Relaxed surfaces of Pt3Si (Cmcm)

Miller indices refer to the conventional cell with roughly a = 3.9 Å, b = 15.8 Å, c = 3.9 Å. A slab's termination, or an adsorbate's site, needn't be the most stable one. Unless it was free, the lattice is the bulk crystal's, which may come from another functional.

A (151) slab with H added as an adsorbate (1 H, 24 Pt and 8 Si atoms), relaxed in RPBE with the first 16 atoms held:
33
Lattice="5.6654 0 0 1.3391 10.6796 0 0 0 20.9654" pbc="T T F"
Pt 0.702 0.325 6.032
Pt 3.453 0.32 6.037
Si 2.073 2.401 5.97
Pt 0.637 4.441 6.021
Pt 3.462 4.439 6.021
Si 3.431 8.943 6.108
Pt 2.06 6.9 6.299
Pt 4.836 6.902 6.306
Si 4.925 0.498 7.966
Pt 0.675 2.523 7.981
Pt 3.52 2.517 7.952
Pt 2.018 9.072 8.141
Pt 4.868 9.083 8.15
Si 6.282 7.029 8.267
Pt 4.891 5.02 8.484
Pt 2.061 5.066 8.515
Pt 0.686 0.575 9.958
Pt 3.506 0.611 9.979
Si 3.455 9.275 10.194
Pt 2.057 7.23 10.323
Pt 4.873 7.218 10.313
Pt 2.077 3.098 10.48
Pt 4.895 3.088 10.513
Si 3.48 5.122 10.49
Pt 4.901 9.376 12.139
Pt 2.003 9.375 12.15
Pt 2.045 5.293 12.428
Pt 4.958 5.281 12.412
Si 6.306 7.329 12.356
Pt 4.899 1.115 12.489
Pt 2.057 1.179 12.454
Si 0.676 3.216 12.475
H 4.791 0.979 14.042

A (151) slab with H added as an adsorbate (1 H, 24 Pt and 8 Si atoms), relaxed in RPBE with the first 16 atoms held:
33
Lattice="5.6654 0 0 1.3391 10.6796 0 0 0 20.9654" pbc="T T F"
Pt 0.702 0.325 6.032
Pt 3.453 0.32 6.037
Si 2.073 2.401 5.97
Pt 0.637 4.441 6.021
Pt 3.462 4.439 6.021
Si 3.431 8.943 6.108
Pt 2.06 6.9 6.299
Pt 4.836 6.902 6.306
Si 4.925 0.498 7.966
Pt 0.675 2.523 7.981
Pt 3.52 2.517 7.952
Pt 2.018 9.072 8.141
Pt 4.868 9.083 8.15
Si 6.282 7.029 8.267
Pt 4.891 5.02 8.484
Pt 2.061 5.066 8.515
Pt 0.692 0.584 9.968
Pt 3.529 0.608 9.977
Si 3.462 9.292 10.195
Pt 2.064 7.242 10.317
Pt 4.878 7.231 10.312
Pt 2.064 3.103 10.489
Pt 4.875 3.115 10.524
Si 3.481 5.136 10.489
Pt 4.928 9.39 12.147
Pt 2.043 9.384 12.175
Pt 2.045 5.317 12.425
Pt 4.955 5.315 12.425
Si 6.317 7.36 12.354
Pt 2.088 1.19 12.5
Pt 4.984 1.172 12.464
Si 0.677 3.253 12.486
H 3.586 1.574 13.386

A (151) slab with OH added as an adsorbate (1 H, 1 O, 24 Pt and 8 Si atoms), relaxed in RPBE with the first 16 atoms held:
34
Lattice="5.6654 0 0 1.3391 10.6796 0 0 0 20.9654" pbc="T T F"
Pt 0.702 0.325 6.032
Pt 3.453 0.32 6.037
Si 2.073 2.401 5.97
Pt 0.637 4.441 6.021
Pt 3.462 4.439 6.021
Si 3.431 8.943 6.108
Pt 2.06 6.9 6.299
Pt 4.836 6.902 6.306
Si 4.925 0.498 7.966
Pt 0.675 2.523 7.981
Pt 3.52 2.517 7.952
Pt 2.018 9.072 8.141
Pt 4.868 9.083 8.15
Si 6.282 7.029 8.267
Pt 4.891 5.02 8.484
Pt 2.061 5.066 8.515
Pt 0.68 0.583 9.939
Pt 3.505 0.631 9.955
Si 3.462 9.292 10.19
Pt 2.057 7.249 10.298
Pt 4.865 7.233 10.295
Si 3.475 5.104 10.479
Pt 1.994 3.138 10.605
Pt 4.873 3.118 10.57
Pt 2.009 9.395 12.151
Pt 4.901 9.389 12.155
Si 6.304 7.36 12.338
Pt 2.109 1.118 12.395
Pt 4.954 1.153 12.4
Pt 4.95 5.32 12.399
Pt 2.073 5.373 12.414
Si 0.645 3.211 12.791
O 0.819 3.334 14.471
H 0.97 2.484 14.922

A (151) slab with OH added as an adsorbate (1 H, 1 O, 24 Pt and 8 Si atoms), relaxed in RPBE with the first 16 atoms held:
34
Lattice="5.6654 0 0 1.3391 10.6796 0 0 0 20.9654" pbc="T T F"
Pt 0.702 0.325 6.032
Pt 3.453 0.32 6.037
Si 2.073 2.401 5.97
Pt 0.637 4.441 6.021
Pt 3.462 4.439 6.021
Si 3.431 8.943 6.108
Pt 2.06 6.9 6.299
Pt 4.836 6.902 6.306
Si 4.925 0.498 7.966
Pt 0.675 2.523 7.981
Pt 3.52 2.517 7.952
Pt 2.018 9.072 8.141
Pt 4.868 9.083 8.15
Si 6.282 7.029 8.267
Pt 4.891 5.02 8.484
Pt 2.061 5.066 8.515
Pt 0.686 0.574 9.928
Pt 3.507 0.609 9.961
Si 3.455 9.248 10.174
Pt 2.029 7.243 10.381
Pt 4.891 7.235 10.351
Pt 2.057 3.09 10.466
Pt 4.87 3.109 10.49
Si 3.479 5.163 10.475
Pt 2.006 9.448 12.125
Pt 4.901 9.423 12.122
Pt 2.091 1.19 12.444
Pt 4.924 1.196 12.417
Pt 2.068 5.282 12.413
Pt 4.965 5.309 12.393
Si 0.662 3.235 12.466
Si 6.33 7.384 12.717
O 6.362 7.46 14.408
H 6.424 8.356 14.782

A (151) slab (24 Pt and 8 Si atoms), relaxed in RPBE with the first 16 atoms held:
32
Lattice="5.6654 0 0 1.3391 10.6796 0 0 0 20.9654" pbc="T T F"
Pt 0.702 0.325 6.032
Pt 3.453 0.32 6.037
Si 2.073 2.401 5.97
Pt 0.637 4.441 6.021
Pt 3.462 4.439 6.021
Si 3.431 8.943 6.108
Pt 2.06 6.9 6.299
Pt 4.836 6.902 6.306
Si 4.925 0.498 7.966
Pt 0.675 2.523 7.981
Pt 3.52 2.517 7.952
Pt 2.018 9.072 8.141
Pt 4.868 9.083 8.15
Si 6.282 7.029 8.267
Pt 4.891 5.02 8.484
Pt 2.061 5.066 8.515
Pt 0.675 0.569 9.951
Pt 3.509 0.613 9.977
Si 3.458 9.29 10.199
Pt 2.059 7.244 10.324
Pt 4.874 7.233 10.314
Pt 2.056 3.109 10.487
Pt 4.876 3.12 10.511
Si 3.476 5.135 10.496
Pt 2.015 9.417 12.168
Pt 4.905 9.414 12.158
Pt 2.094 1.196 12.448
Pt 4.931 1.196 12.433
Pt 2.033 5.312 12.428
Pt 4.946 5.315 12.427
Si 6.307 7.369 12.354
Si 0.66 3.233 12.495
